Relaxed structures: amorphous SiO2/HfO2 with an oxide layer of 75% Sr and 25% Be

Each slab has the added oxide between SiO2 below and HfO2 above. Learned potentials melted, quenched and relaxed it. DFT then relaxed only its middle, for up to 12 steps.

A slab (Be2Hf24O104Si24Sr6), relaxed in r2SCAN:
160
Lattice="10.5 0 0 0 10.5 0 0 0 29" pbc="T T F"
O 5.556 5.339 5.444
O 2.915 6.08 5.471
O 3.831 10.454 5.484
O 4.749 7.971 5.565
O 6.627 9.704 5.588
O 1.243 9.675 5.719
O 7.293 3.114 5.997
Si 4.431 6.442 5.95
O 9.223 9.119 5.987
Si 5.069 9.499 6.024
O 1.045 4.351 6.105
O 0.517 7.113 6.104
Si 2.395 0.167 6.282
O 1.891 1.73 6.337
O 9.864 2.401 6.408
Si 6.113 4.17 6.443
Si 1.555 5.878 6.361
Si 0.204 8.68 6.495
Si 7.862 9.688 6.665
Si 0.844 2.901 6.841
O 4.822 3.277 6.915
Si 8.362 2.306 6.974
O 8.015 0.734 7.153
O 4.457 6.346 7.564
O 5.171 9.845 7.623
O 6.718 4.893 7.782
O 2.683 10.059 7.769
O 1.917 5.953 7.942
O 7.599 8.615 7.88
O 0.293 8.938 8.102
O 8.348 3.036 8.445
Si 4.509 2.993 8.495
O 0.941 3.118 8.455
Si 3.371 5.82 8.627
Si 4.021 10.445 8.604
O 3.85 1.557 8.694
Si 7.117 3.914 9.025
O 3.652 4.265 9.044
O 5.879 2.937 9.344
Si 7.575 8.545 9.524
Si 0.133 8.71 9.7
O 3.542 6.839 9.838
Si 0.895 3.237 10.038
O 9.095 8.342 10.045
O 4.077 9.796 10.039
O 6.762 7.269 10.129
O 6.997 9.877 10.251
O 0.424 10.209 10.263
O 7.43 4.763 10.388
O 0.97 7.519 10.436
O 10.024 2.417 10.506
O 1.059 4.761 10.488
O 1.823 2.056 10.764
Si 0.438 1.108 11.043
Si 6.734 6.028 11.179
Si 1.037 6.143 11.407
Si 3.903 6.758 11.399
O 5.153 5.711 11.549
Si 4.022 9.74 11.648
Si 6.971 0.143 11.7
O 7.484 1.605 11.756
O 4.327 8.183 12.003
O 2.572 6.149 12.103
O 5.308 0.165 12.192
O 2.697 10.285 12.286
O 10.38 6.082 12.449
O 0.137 0.959 12.589
O 7.442 6.293 12.61
Sr 8.941 3.16 12.774
O 7.576 9.668 12.879
Hf 1.966 1.255 13.546
Be 5.203 1.044 13.589
Sr 9.433 7.949 13.588
O 1.661 3.175 13.887
O 3.934 1.7 14.001
O 6.903 4.073 13.992
Sr 3.915 4.356 13.994
Si 7.076 5.667 14.166
Si 7.315 10.039 14.52
O 6.31 0.819 14.612
O 5.637 6.233 14.656
O 8.396 6.062 15.03
O 8.782 10.433 15.048
O 1.417 0.325 15.131
O 9.723 2.73 15.067
O 6.708 8.714 15.155
O 2.2 5.271 15.348
O 0.139 7.404 15.545
O 3.379 8.302 15.579
Hf 0.831 3.761 15.713
Be 9.664 6.274 15.956
Sr 7.206 2.917 16.143
Hf 10.198 0.854 16.168
Hf 2.001 7.026 16.245
Hf 5.245 7.639 16.186
Sr 3.72 0.46 16.33
O 1.319 2.278 16.898
O 10.435 5.231 16.886
O 3.849 6.258 17.147
O 4.98 2.352 17.255
O 5.187 9.357 17.41
O 9.05 1.976 17.454
O 6.284 6.555 17.502
O 10.136 9.849 17.488
O 1.712 7.126 18.279
O 8.678 6.067 18.592
O 7.112 3.661 18.77
Hf 0.135 5.867 18.972
Hf 3.414 6.064 19.013
Hf 5.473 2.561 19.095
O 1.906 4.755 19.104
O 7.008 0.92 19.186
Hf 6.972 6.477 19.239
O 7.451 8.524 19.198
Hf 9.298 9.442 19.166
Hf 5.749 9.714 19.236
Sr 1.832 2.446 19.316
Hf 8.627 2.453 19.265
O 4.432 0.792 19.714
O 4.526 4.327 19.696
O 4.748 7.687 19.74
O 9.807 0.802 19.824
O 9.878 4.008 19.753
O 10.096 7.788 19.803
O 0.739 2.519 21.406
O 5.989 2.519 21.404
O 0.741 6.019 21.408
O 5.99 6.021 21.405
O 0.743 9.514 21.41
O 5.991 9.517 21.406
O 3.463 2.527 21.599
O 8.712 2.518 21.598
O 3.461 6.03 21.601
O 8.713 6.022 21.602
O 3.463 9.525 21.601
O 8.714 9.519 21.601
Hf 4.578 0.775 21.887
Hf 9.829 0.77 21.888
Hf 4.578 4.278 21.887
Hf 9.828 4.271 21.888
Hf 4.58 7.776 21.89
Hf 9.832 7.771 21.893
Hf 1.992 2.526 22.99
Hf 7.24 2.518 22.988
Hf 1.992 6.026 22.994
Hf 7.243 6.02 22.991
Hf 1.995 9.523 22.994
Hf 7.244 9.519 22.991
O 0.697 0.775 23.363
O 3.139 0.777 23.412
O 5.945 0.773 23.362
O 8.388 0.769 23.413
O 0.696 4.276 23.363
O 3.139 4.277 23.414
O 5.946 4.274 23.362
O 8.388 4.268 23.411
O 0.701 7.77 23.369
O 3.144 7.778 23.421
O 5.951 7.771 23.364
O 8.393 7.771 23.419

A slab (Be2Hf24O104Si24Sr6), relaxed in r2SCAN:
160
Lattice="10.5 0 0 0 10.5 0 0 0 29" pbc="T T F"
O 7.792 6.409 5.42
O 9.318 0.576 5.533
O 5.131 6.697 5.528
O 4.4 3.028 5.61
O 6.5 4.325 5.573
O 0.735 9.336 5.557
O 9.634 3.344 5.704
O 1.735 3.892 5.795
O 2.828 7.731 5.817
O 7.236 1.981 5.859
O 10.344 5.91 5.911
Si 6.416 5.857 5.995
Si 8.843 1.992 6.194
Si 5.953 2.95 6.175
O 9.013 8.357 6.173
Si 0.259 4.372 6.314
Si 9.833 9.723 6.27
Si 9.035 6.769 6.375
Si 2.049 9.017 6.415
Si 3.193 3.701 6.523
O 2.794 10.474 6.522
Si 3.943 6.858 6.63
O 3.531 5.275 7.004
O 3.059 2.506 7.645
O 6.294 5.914 7.624
O 9.304 1.963 7.763
O 5.747 2.725 7.764
Si 2.815 0.906 7.875
O 0.318 4.396 7.942
O 8.743 6.346 7.948
O 4.352 7.884 7.867
O 1.593 8.544 7.897
O 9.842 10.011 7.87
Si 10.226 0.905 8.597
O 1.346 0.961 8.566
Si 7.461 5.685 8.726
O 3.918 0.04 8.76
O 7.516 4.09 9.043
Si 4.383 9.005 9.04
Si 6.475 2.819 9.156
O 1.644 6.298 9.274
Si 0.842 4.877 9.426
Si 1.816 7.912 9.383
O 7.029 1.348 9.512
O 5.899 9.316 9.502
O 1.74 3.665 10.036
O 3.288 8.307 10.016
O 9.79 0.887 10.135
O 7.156 6.525 10.072
O 5.442 3.197 10.324
Si 6.46 0.061 10.386
O 0.801 8.623 10.395
O 10.227 5.165 10.643
O 7.746 10.044 11.173
O 5.208 0.703 11.281
Si 9.125 0.382 11.545
Si 6.37 6.737 11.473
Si 4.942 2.303 11.596
Si 1.88 3.312 11.658
O 3.465 2.855 11.91
O 5.784 8.086 11.901
Sr 8.153 3.776 12.008
Si 0.715 8.689 12.024
Si 0.248 5.565 12.234
O 1.77 4.897 12.276
O 6.271 5.422 12.29
O 10.038 9.771 12.328
O 0.876 2.371 12.368
O 0.251 7.172 12.424
O 8.758 1.576 12.497
O 5.974 2.678 12.77
O 1.996 9.092 12.885
O 9.708 5.009 13.295
Sr 4.037 5.075 13.623
Sr 4.679 9.355 13.686
Si 5.878 2.361 14.423
Be 1.865 9.032 14.446
O 4.598 1.348 14.49
Sr 10.223 1.69 14.524
O 4.149 7.186 14.697
O 7.234 1.662 14.891
O 5.457 3.767 15.03
O 1.312 7.841 15.181
O 2.664 10.052 15.233
O 2.289 5.17 15.438
Sr 9.654 6.789 15.398
Be 7.41 0.245 15.495
O 1.861 2.443 15.623
O 6.168 9.794 15.654
O 8.834 10.317 15.949
Hf 3.312 1.204 16.019
Hf 2.858 7.014 16.084
O 8.281 5.315 16.602
Hf 1.974 4.068 17.052
Sr 5.76 4.295 17.303
O 3.628 2.912 17.447
O 0.228 2.949 17.548
O 4.045 8.095 17.458
O 10.328 8.185 17.502
Hf 5.626 9.387 17.504
O 7.355 8.101 17.567
O 4.399 0.507 17.688
O 7.679 2.94 17.692
O 0.541 5.509 17.795
O 3.253 5.656 17.799
Hf 8.879 9.538 17.791
Hf 9.202 4.324 17.963
O 7.026 0.053 18.389
O 9.423 0.604 18.923
O 2.031 0.685 18.868
O 5.717 5.852 19.116
Hf 0.188 7.086 19.1
Hf 0.481 1.815 19.236
Hf 3.695 1.829 19.176
Hf 7.519 1.783 19.224
Hf 3.963 6.989 19.171
O 8.935 5.812 19.325
Hf 7.302 7.015 19.27
O 5.616 2.618 19.606
O 2.065 7.745 19.605
O 5.563 8.381 19.636
O 2.13 3.144 19.685
O 9.04 8.361 19.712
O 9.165 3.055 19.766
O 0.348 1.835 21.345
O 3.845 1.837 21.345
O 7.346 1.837 21.346
O 0.348 7.087 21.337
O 3.849 7.088 21.337
O 7.349 7.088 21.338
O 0.348 4.362 21.535
O 3.845 4.362 21.532
O 7.347 4.364 21.534
O 0.347 9.614 21.534
O 3.853 9.616 21.534
O 7.351 9.617 21.531
Hf 2.096 3.245 21.827
Hf 5.595 3.248 21.824
Hf 9.096 3.248 21.826
Hf 2.1 8.499 21.817
Hf 5.601 8.499 21.818
Hf 9.098 8.499 21.82
Hf 0.348 0.583 22.928
Hf 3.85 0.583 22.927
Hf 7.35 0.583 22.928
Hf 0.349 5.835 22.922
Hf 3.847 5.835 22.92
Hf 7.348 5.836 22.922
O 2.096 1.876 23.303
O 5.593 1.88 23.3
O 9.1 1.878 23.3
O 5.596 4.69 23.346
O 9.097 4.688 23.349
O 2.096 7.128 23.29
O 5.598 7.131 23.292
O 9.101 7.129 23.294
O 2.101 9.934 23.347
O 5.603 9.936 23.349
O 2.098 4.686 23.352
O 9.096 9.934 23.352

A slab (Be2Hf24O104Si24Sr6), relaxed in r2SCAN:
160
Lattice="10.5 0 0 0 10.5 0 0 0 29" pbc="T T F"
O 3.676 7.601 5.449
O 3.082 10.198 5.583
O 2.122 2.226 5.745
O 2.661 4.949 5.739
O 5.307 5.463 5.664
O 0.123 4.007 5.941
Si 3.829 6.07 6.046
O 5.762 9.239 5.956
Si 4.127 9.036 6.128
O 0.396 0.261 6.173
O 7.866 4.524 6.198
O 7.292 7.121 6.189
Si 1.979 0.696 6.321
O 8.884 2.026 6.299
Si 1.704 3.715 6.302
O 8.358 9.813 6.253
Si 6.698 5.622 6.545
Si 9.169 3.607 6.623
Si 7.172 8.71 6.622
Si 9.377 0.523 6.751
O 3.804 6.419 7.629
O 4.008 9.13 7.745
O 2.336 0.606 7.916
O 1.901 3.538 7.905
O 6.119 5.39 8.097
O 9.402 3.874 8.208
O 7.287 8.563 8.255
O 9.405 0.626 8.378
O 8.967 6.445 8.492
Si 3.455 10.267 8.74
Si 4.685 5.792 8.82
Si 9.754 5.168 9.113
O 0.86 5.498 9.165
Si 8.414 7.812 9.166
O 4.608 0.813 9.263
Si 2.062 4.332 9.27
O 3.634 4.681 9.353
O 9.699 8.806 9.498
O 6.839 2.111 9.771
Si 9.733 10.433 9.751
O 4.853 6.809 10.055
O 2.741 9.628 10.056
O 0.615 0.574 10.206
Si 5.369 1.646 10.383
O 1.653 3.622 10.627
O 7.877 7.349 10.603
O 9.701 4.593 10.674
O 8.628 0.299 10.891
O 4.561 2.855 11.038
Si 7.527 1.482 11.133
Sr 1.373 7.257 11.145
Si 1.753 10.401 11.141
O 6.099 0.749 11.578
Si 0.491 4.147 11.717
Si 4.598 6.815 11.714
O 2.571 1.039 11.93
O 8.047 2.615 12.092
O 7.451 5.184 12.143
O 4.281 5.262 12.063
Si 7.476 6.794 12.114
O 1.02 9.38 12.107
O 3.415 7.741 12.209
O 5.975 7.356 12.35
Si 4.498 3.721 12.424
O 0.899 5.443 12.531
O 0.583 2.777 12.654
Si 1.99 2.062 13.128
Si 7.458 3.83 13.069
O 8.455 7.452 13.176
Sr 9.385 9.697 13.232
O 3.209 3.179 13.275
O 5.845 3.5 13.289
Sr 3.804 9.75 13.977
O 8.384 3.832 14.326
O 1.963 1.185 14.449
O 8.57 0.943 14.624
O 5.273 0.861 14.949
O 10.135 8.325 15.087
O 6.695 6.198 15.219
Sr 1.821 6.548 15.19
Be 8.779 2.608 15.273
Hf 8.367 7.415 15.36
O 4.054 5.548 15.491
O 7.201 8.958 15.591
Hf 6.996 0.546 15.776
Sr 3.875 2.785 15.841
O 3.022 8.519 15.846
O 10.186 2.707 16.009
Sr 0.244 0.201 16.147
Si 5.401 6.085 16.158
O 7.461 2.43 16.374
O 5.333 7.443 17.209
O 1.261 5.378 17.294
O 5.705 5.039 17.431
O 8.448 7.259 17.363
O 8.369 10.28 17.448
Hf 0.253 3.605 17.647
O 5.424 10.092 17.569
O 2.158 10.364 17.617
Hf 3.627 8.917 17.68
O 8.784 4.487 17.84
O 2.187 2.775 17.937
Hf 7.028 8.674 17.932
O 4.997 2.574 18.012
Hf 6.959 3.444 18.019
O 10.37 1.842 18.684
Be 3.543 3.119 18.837
O 3.344 7.189 18.837
Hf 8.771 6.068 19.139
Hf 8.876 0.579 19.242
Hf 1.774 0.955 19.214
O 7.197 1.869 19.233
Hf 5.188 6.045 19.197
Hf 1.58 6.074 19.181
O 10.468 7.134 19.247
Hf 5.236 0.89 19.267
O 6.92 7.189 19.352
O 3.645 4.606 19.549
O 0.167 4.564 19.642
O 3.719 9.867 19.611
O 6.912 4.683 19.687
O 7.082 9.824 19.652
O 0.086 10.065 19.693
O 3.521 1.882 19.816
O 1.808 0.544 21.302
O 5.308 0.547 21.297
O 8.799 0.546 21.299
O 1.81 5.796 21.306
O 5.312 5.798 21.308
O 8.801 5.797 21.31
O 1.812 3.267 21.495
O 5.309 3.27 21.5
O 8.807 3.27 21.498
O 1.811 8.517 21.498
O 5.314 8.516 21.501
O 8.81 8.516 21.498
Hf 0.06 4.383 21.787
Hf 3.561 4.383 21.789
Hf 7.058 4.387 21.792
Hf 0.06 9.632 21.783
Hf 3.563 9.631 21.782
Hf 7.06 9.633 21.782
Hf 1.81 1.794 22.885
Hf 5.309 1.792 22.885
Hf 8.806 1.796 22.884
Hf 1.811 7.046 22.89
Hf 5.312 7.046 22.895
Hf 8.809 7.047 22.894
O 0.053 0.499 23.255
O 3.562 0.497 23.255
O 7.055 0.5 23.256
O 0.061 2.94 23.307
O 3.557 2.939 23.314
O 7.058 2.942 23.314
O 0.061 5.75 23.262
O 3.561 5.749 23.264
O 7.058 5.75 23.272
O 0.061 8.192 23.312
O 3.561 8.191 23.312
O 7.063 8.194 23.317

A slab (Be2Hf24O104Si24Sr6), relaxed in r2SCAN:
160
Lattice="10.5 0 0 0 10.5 0 0 0 29" pbc="T T F"
O 2.317 4.683 5.328
O 4.77 3.497 5.521
O 10.159 4.002 5.49
O 4.715 6.122 5.599
O 7.372 3.883 5.88
Si 3.841 4.795 5.92
O 1.594 2.268 6.102
Si 1.159 3.825 6.117
O 6.919 7.622 6.132
O 6.469 1.469 6.354
Si 6.066 3.047 6.405
Si 8.874 3.632 6.442
O 2.811 0.039 6.474
O 8.157 9.908 6.475
Si 5.41 7.195 6.609
O 8.982 2.022 6.736
O 4.389 8.449 6.677
O 9.612 7.793 6.889
Si 7.846 0.887 7.031
Si 8.081 8.376 7.016
Si 2.26 1.358 7.251
Si 3.17 9.232 7.368
O 3.602 4.779 7.52
O 1.856 8.238 7.534
O 1.033 4.197 7.703
O 8.996 4.578 7.765
O 5.712 3.369 7.976
Si 0.318 7.854 8.01
O 3.384 2.216 8.063
O 5.585 6.609 8.124
O 1.217 0.791 8.353
Si 4.162 3.597 8.462
O 7.768 0.681 8.617
Si 10.361 4.846 8.617
O 7.567 8.204 8.576
O 3.718 9.927 8.744
O 0.245 6.421 8.783
O 10.392 9.069 8.986
Si 6.328 7.434 9.309
Si 0.447 0.001 9.498
O 4.245 4.228 9.96
O 5.57 8.701 9.95
O 0.042 4.289 10.078
Si 8.194 0.645 10.183
O 9.798 0.887 10.17
Si 4.157 9.346 10.214
O 6.296 6.28 10.433
O 1.533 10.202 10.647
O 7.924 9.731 10.914
Si 5.361 5.026 10.982
O 7.48 1.748 11.107
Sr 1.938 5.224 11.097
O 3.288 8.217 11.069
O 4.079 0.17 11.198
O 6.542 4.029 11.358
Si 2.527 0.361 11.702
O 2.131 1.876 11.984
Si 7.444 2.978 12.152
O 4.421 5.47 12.177
O 1.128 7.483 12.282
Si 7.801 9.326 12.496
O 8.869 3.497 12.644
Si 2.57 8.219 12.566
O 9.185 8.457 12.815
O 6.423 8.598 12.822
O 2.382 9.844 12.993
O 1.649 4.125 13.293
Si 10.375 7.507 13.403
O 7.873 0.11 13.473
Si 1.955 2.51 13.485
O 6.555 2.719 13.542
O 9.848 6.002 13.542
O 3.327 7.554 13.785
Sr 5.614 6.742 13.911
Sr 5.487 0.189 14.072
Hf 10.135 4.111 14.051
O 0.521 2.143 14.163
O 3.238 2.14 14.349
Sr 10.011 10.484 14.401
O 0.463 8.229 14.714
Si 6.79 3.11 15.125
O 8.45 3.261 15.338
Sr 3.294 4.192 15.515
O 5.985 4.48 15.588
O 5.247 8.507 15.737
O 0.563 4.802 15.812
O 6.213 1.781 15.877
Sr 2.546 8.263 15.946
Be 9.161 2.423 16.426
O 9.742 1.018 16.524
O 3.928 6.058 17.231
Hf 5.755 8.689 17.545
O 4.543 10.417 17.548
O 1.858 3.156 17.63
O 4.528 3.207 17.59
O 1.769 10.31 17.602
O 9.78 3.202 17.667
Hf 0.584 4.866 17.749
O 6.784 6.768 17.687
O 7.138 10.228 17.651
O 7.07 3.297 17.803
Hf 5.681 4.944 17.832
Hf 0.638 1.459 17.919
Hf 5.791 1.514 17.905
O 1.285 6.88 17.876
Be 0.602 8.033 18.735
O 9.569 8.391 18.844
O 9.467 5.294 18.912
O 4.172 8.329 18.857
Hf 3.075 6.602 19.075
Hf 3.144 10.241 19.092
Hf 3.233 3.197 19.205
Hf 8.406 3.276 19.205
Hf 8.144 6.795 19.199
Hf 8.391 10.171 19.206
O 9.634 1.261 19.289
O 4.339 1.479 19.446
O 4.377 4.989 19.458
O 7.105 1.479 19.614
O 1.792 4.902 19.57
O 7.052 4.998 19.647
O 1.831 1.481 19.659
O 1.738 8.508 19.681
O 7.059 8.534 19.674
O 2.961 3.229 21.297
O 8.212 3.226 21.3
O 2.957 6.736 21.295
O 8.209 6.725 21.299
O 2.963 10.227 21.293
O 8.214 10.221 21.301
O 0.436 3.229 21.489
O 5.688 3.228 21.494
O 0.432 6.73 21.489
O 5.683 6.728 21.491
O 0.437 10.228 21.488
O 5.689 10.227 21.494
Hf 1.553 1.478 21.778
Hf 6.803 1.477 21.787
Hf 1.55 4.981 21.78
Hf 6.8 4.979 21.785
Hf 1.552 8.479 21.777
Hf 6.802 8.477 21.784
Hf 4.216 3.227 22.881
Hf 9.468 3.226 22.882
Hf 4.213 6.729 22.88
Hf 9.466 6.727 22.881
Hf 4.216 10.226 22.879
Hf 9.471 10.225 22.88
O 2.925 1.48 23.25
O 0.117 1.476 23.302
O 5.365 1.477 23.307
O 8.177 1.479 23.256
O 0.115 4.978 23.304
O 2.921 4.983 23.25
O 5.362 4.978 23.307
O 8.175 4.979 23.255
O 0.117 8.478 23.304
O 2.924 8.484 23.251
O 5.364 8.475 23.307
O 8.175 8.476 23.257

A slab (Be2Hf24O104Si24Sr6), relaxed in r2SCAN:
160
Lattice="10.5 0 0 0 10.5 0 0 0 29" pbc="T T F"
O 1.498 8.148 5.261
O 4.139 8.991 5.39
O 9.318 9.075 5.362
O 6.758 9.815 5.63
O 3.448 6.298 5.68
Si 2.994 7.885 5.863
Si 0.307 8.926 6.051
O 0.81 10.486 6.155
Si 5.265 9.789 6.316
Si 8.231 9.89 6.288
O 5.073 0.924 6.491
O 8.931 0.849 6.68
O 4.364 3.748 6.721
O 0.397 2.699 6.933
Si 3.603 5.219 6.941
Si 0.012 1.104 7.043
Si 4.455 2.186 7.328
O 2.082 4.79 7.372
O 2.952 1.601 7.526
O 2.825 8.132 7.471
O 10.45 8.149 7.47
O 5.263 8.869 7.694
O 8.076 9.159 7.721
Si 1.056 3.74 8.041
O 4.382 6.175 8.049
O 8.307 6.559 8.141
Si 4.171 7.804 8.33
Si 9.045 8.014 8.299
O 0.596 0.721 8.541
O 5.297 2.321 8.727
O 6.665 4.502 8.842
O 10.365 4.466 8.848
Si 2.056 1.378 8.859
O 1.749 2.925 9.237
Si 7.5 5.773 9.395
Si 5.785 3.507 9.715
O 3.711 8.031 9.843
O 9.275 8.296 9.859
O 4.428 4.331 10.004
Sr 8.008 1.091 10.1
O 2.889 0.946 10.179
Si 9.886 4.232 10.396
O 6.518 6.64 10.352
O 8.548 5.155 10.454
O 9.613 2.723 10.904
O 6.669 2.901 10.884
O 0.392 5.055 11.356
Si 3.514 7.594 11.396
Si 9.069 8.5 11.473
O 5.161 0.812 11.633
Si 3.712 1.447 11.581
Si 4.129 4.646 11.553
O 3.179 5.994 11.588
O 9.124 10.094 11.717
O 3.644 3.105 12.003
O 4.979 7.87 12.021
O 7.591 8.045 11.995
Si 6.293 6.853 12.068
O 5.549 5.197 12.227
O 10.145 7.54 12.243
O 2.49 8.587 12.175
Si 10.339 5.937 12.609
O 2.773 0.713 12.717
Sr 0.098 1.278 12.889
Sr 7.312 3.602 13.101
Sr 6.291 9.908 13.111
O 8.968 5.387 13.254
Si 2.609 9.697 13.416
O 1.075 5.777 13.676
O 6.409 6.957 13.767
O 7.816 0.966 14.217
O 3.942 9.188 14.245
O 1.334 10.026 14.317
O 0.776 3.125 14.456
Si 0.875 4.66 14.854
Hf 4.843 7.521 15.097
Sr 8.434 7.077 15.159
O 4.613 5.548 15.251
O 3.892 3.007 15.391
O 10.224 5.35 15.804
O 2.158 4.946 15.97
O 6.35 8.36 15.969
Hf 8.064 0.713 16.129
Sr 1.537 1.307 16.149
Be 4.775 2.003 16.13
Si 3.764 4.461 16.058
O 9.186 9.444 16.312
O 6.306 2.161 16.422
O 9.428 2.059 16.484
Be 0.741 5.741 16.924
O 3.935 1.095 17.009
O 4.089 7.634 17.018
O 4.386 4.336 17.633
O 0.8 7.213 17.564
O 7.132 10.162 17.739
O 1.076 9.807 17.839
O 7.767 4.597 17.939
O 0.603 4.637 18.017
O 7.946 7.461 17.973
Hf 9.71 8.555 18.039
Hf 9.561 3.288 18.136
Hf 5.969 8.372 18.051
Hf 6.308 3.162 18.231
Hf 2.56 8.372 18.238
O 4.263 9.596 18.502
Si 4.146 0.723 18.584
O 0.24 1.963 18.864
O 7.943 2.158 18.853
O 5.52 1.416 19.155
O 5.829 6.634 19.202
O 2.816 1.214 19.326
O 2.686 6.675 19.305
Hf 7.887 5.937 19.483
Hf 7.444 0.31 19.592
Hf 1.054 0.376 19.618
Hf 4.177 5.301 19.554
O 9.412 9.859 19.631
Hf 0.84 5.696 19.652
O 9.686 6.957 19.662
O 5.887 4.138 19.974
O 9.45 4.384 20
O 2.169 9.145 20.048
O 6.318 9.229 19.993
O 2.477 4.312 20.074
O 0.734 0.131 21.67
O 4.219 0.124 21.664
O 7.739 0.126 21.669
O 0.736 5.38 21.665
O 4.235 5.376 21.668
O 7.717 5.379 21.669
O 4.228 2.847 21.851
O 0.729 2.857 21.867
O 7.724 2.853 21.857
O 0.734 8.104 21.857
O 4.232 8.1 21.859
O 7.736 8.104 21.867
Hf 2.482 3.971 22.148
Hf 9.477 3.968 22.15
Hf 5.982 9.214 22.148
Hf 5.974 3.973 22.152
Hf 2.483 9.221 22.15
Hf 9.486 9.222 22.156
Hf 4.226 1.384 23.245
Hf 7.727 1.387 23.248
Hf 0.734 6.637 23.247
Hf 0.73 1.385 23.253
Hf 4.231 6.633 23.252
Hf 7.731 6.633 23.253
O 2.478 0.093 23.625
O 5.977 0.093 23.612
O 9.484 0.094 23.627
O 2.484 5.343 23.619
O 5.976 5.341 23.63
O 9.479 5.343 23.616
O 2.484 2.535 23.676
O 5.974 2.533 23.676
O 9.472 2.534 23.675
O 2.481 7.785 23.677
O 5.981 7.783 23.679
O 9.486 7.783 23.679

A slab (Be2Hf24O104Si24Sr6), relaxed in r2SCAN:
160
Lattice="10.5 0 0 0 10.5 0 0 0 29" pbc="T T F"
O 9.98 6.447 5.251
O 8.835 9.25 5.272
O 1.002 4.284 5.597
O 8.344 1.584 5.678
Si 9.176 7.733 5.889
O 3.7 4.014 6.014
O 8.813 4.104 5.992
O 5.351 8.254 6.045
O 4.013 0.08 6.053
O 2.123 1.965 6.118
Si 10.143 5.045 6.091
O 7.734 7.048 6.082
Si 8.335 0.041 6.2
O 6.27 3.27 6.263
Si 2.203 3.553 6.423
Si 7.845 2.907 6.514
O 1.362 9.98 6.476
O 6.756 10.362 6.54
O 5.545 5.747 6.633
Si 2.582 0.539 6.705
Si 5.262 9.753 6.669
Si 5.084 4.227 6.831
Si 6.294 7.138 6.762
O 10.095 8.07 7.186
O 9.394 0.018 7.456
Si 0.196 9.522 7.542
O 10.331 5.324 7.694
O 1.98 3.914 8.011
O 7.871 2.614 8.129
O 2.798 0.661 8.304
O 6.611 7.559 8.31
O 4.989 9.603 8.256
O 4.756 4.007 8.4
Si 0.583 4.335 8.74
O 10.26 2.956 8.913
O 0.914 9.46 8.99
Si 8.727 3.081 9.404
O 8.502 4.677 9.7
Si 6.38 7.123 9.832
Si 4.651 4.617 9.899
O 5.915 5.618 9.933
Si 5.217 9.755 9.851
Si 2.725 0.795 9.953
O 0.763 5.18 10.065
O 3.371 5.559 10.187
O 3.81 10.215 10.396
O 5.504 8.285 10.462
Si 1.174 9.015 10.507
O 6.248 0.268 10.612
O 2.836 2.251 10.605
O 2.346 7.92 10.56
O 8.505 2.355 10.828
O 7.728 6.983 10.763
O 1.55 0.108 10.956
O 4.938 3.502 11.018
Si 8.265 5.47 11.082
Si 3.037 6.661 11.382
Si 0.556 5.21 11.648
O 0.051 8.818 11.618
Si 3.818 2.678 11.922
O 9.602 5.904 11.921
O 7.487 4.467 12.089
Si 5.952 0.615 12.234
O 0.489 3.705 12.172
Si 7.941 2.901 12.271
O 1.716 6.098 12.278
O 4.456 1.241 12.417
O 4.154 6.796 12.453
O 6.797 1.922 12.718
Sr 8.337 8.282 12.849
O 3.21 3.519 13.095
O 6.438 9.89 13.132
Hf 0.992 10.181 13.087
O 8.987 2.858 13.513
Si 0.132 3.044 13.611
O 0.82 1.58 13.689
O 2.548 9.371 13.805
O 9.959 9.473 14.036
Sr 3.153 5.637 14.348
O 0.393 3.898 14.93
O 8.31 7.751 15.388
Sr 6.421 9.683 15.543
O 4.411 7.558 15.598
O 1.328 7.452 15.826
Hf 2.966 9.003 15.751
Hf 10.05 8.941 15.969
O 1.212 10.095 16.145
Sr 1.509 2.004 16.192
Sr 8.62 4.28 16.176
O 6.576 5.74 16.198
Be 7.323 7.079 16.333
O 4.281 10.448 16.391
O 8.703 10.388 16.513
O 3.117 5.631 17.194
Hf 4.997 6.417 17.288
O 3.454 2.578 17.355
O 6.547 7.904 17.496
O 9.894 2.564 17.598
Hf 1.501 6.792 17.739
O 10.116 7.829 17.74
O 6.7 1.939 17.816
O 3.072 8.153 17.77
Hf 4.573 1.204 18.054
Hf 8.631 1.029 18.153
O 0.767 5.094 18.647
O 8.305 4.5 18.657
O 5.446 4.912 18.659
O 0.004 0.133 18.889
O 2.703 0.351 18.919
Be 1.295 0.939 19.197
Sr 3.122 4.063 19.174
O 8.093 9.923 19.242
O 5.149 9.97 19.155
Hf 6.635 3.486 19.329
Hf 10.031 3.682 19.333
Hf 6.615 8.556 19.425
Hf 9.901 8.78 19.473
Hf 3.345 9.037 19.502
O 1.162 2.339 19.832
O 4.94 2.324 19.836
O 1.379 7.869 19.762
O 8.411 2.257 19.915
O 4.828 7.523 19.861
O 8.336 7.52 19.962
O 3.09 3.535 21.54
O 6.594 3.539 21.542
O 10.091 3.536 21.537
O 3.105 8.789 21.548
O 10.096 8.785 21.549
O 6.6 8.79 21.552
O 3.096 1.012 21.738
O 6.596 1.016 21.744
O 10.096 1.011 21.731
O 3.096 6.265 21.735
O 6.596 6.266 21.742
O 10.096 6.264 21.735
Hf 1.345 2.13 22.022
Hf 4.845 2.131 22.029
Hf 8.347 2.131 22.025
Hf 1.347 7.381 22.03
Hf 4.847 7.382 22.034
Hf 8.347 7.384 22.035
Hf 3.092 4.795 23.122
Hf 6.594 4.796 23.126
Hf 10.094 4.794 23.12
Hf 3.097 10.047 23.129
Hf 6.597 10.048 23.134
Hf 10.098 10.049 23.127
O 1.343 3.505 23.49
O 4.843 3.505 23.496
O 8.345 3.506 23.494
O 1.349 8.756 23.499
O 4.848 8.758 23.504
O 8.348 8.757 23.507
O 1.344 0.698 23.553
O 4.844 0.698 23.558
O 8.351 0.699 23.555
O 1.345 5.945 23.551
O 4.842 5.944 23.557
O 8.347 5.946 23.555
